Relaxed structures: Cmcm LaRh(010) on Pm-3m ZrRh3(100)

1 cell of LaRh(010) on 1 of ZrRh3(100), with [001] along [010]; the film is strained by −1.1% and −4.3% in the plane and +4.3% along its normal. The learned potential PET-MAD placed the film on the substrate, for up to three pairs of terminations. DFT then relaxed up to 6 Å on each side of the interface, with the rest of the substrate held and the rest of the film rigid, and the same atoms of each slab alone.

The interface (4 La, 13 Rh and 3 Zr atoms), relaxed in r2SCAN+rVV10:
20
Lattice="3.9219 0 0 0 3.9219 0 0 0 34.56" pbc="T T F"
Rh 1.961 1.96 6.943
Zr 0.001 3.921 7.017
Rh 3.921 1.96 8.86
Rh 1.96 3.922 8.86
Zr 3.92 0.001 10.845
Rh 1.961 1.961 10.826
Rh 1.96 0.001 12.772
Rh 3.921 1.962 12.773
Zr 3.922 0.001 14.716
Rh 1.96 1.962 14.705
Rh 1.961 0.001 16.633
Rh 0 1.962 16.637
La 0.001 0.002 18.776
Rh 1.962 1.963 18.911
Rh 0.003 1.965 21.253
La 1.964 0.005 21.86
La 0.005 1.964 24.543
Rh 1.966 0.006 25.104
Rh 0.001 3.907 27.197
La 1.968 1.951 27.791

The strained slab of Cmcm LaRh(010) alone (4 La and 4 Rh atoms), relaxed in r2SCAN+rVV10:
8
Lattice="3.9219 0 0 0 3.9219 0 0 0 22.4" pbc="T T F"
La 0.013 0 6.53
Rh 1.966 1.954 7.167
Rh 0.006 1.967 9.214
La 1.971 0.006 9.807
La 0.01 1.968 12.496
Rh 1.971 0.01 13.056
Rh 0.006 3.911 15.149
La 1.974 1.954 15.743

The interface (4 La, 13 Rh and 3 Zr atoms), relaxed in r2SCAN+rVV10:
20
Lattice="3.9219 0 0 0 3.9219 0 0 0 34.56" pbc="T T F"
Rh 0.002 1.96 6.773
Rh 1.963 3.916 6.773
Zr 0.001 0.001 8.62
Rh 1.961 1.96 8.594
Rh 0.001 1.96 10.564
Rh 1.961 3.919 10.565
Rh 1.962 1.959 12.492
Zr 0.001 3.92 12.523
Rh 0.001 1.96 14.483
Rh 1.962 3.921 14.481
Zr 0.002 3.921 16.268
Rh 1.962 1.96 16.503
Rh 0.004 1.966 18.71
La 1.966 0.007 19.038
Rh 1.94 1.971 21.439
La 3.91 0.012 22.128
La 1.949 1.971 24.762
Rh 3.91 0.012 25.322
Rh 1.945 3.913 27.415
La 3.912 1.957 28.009
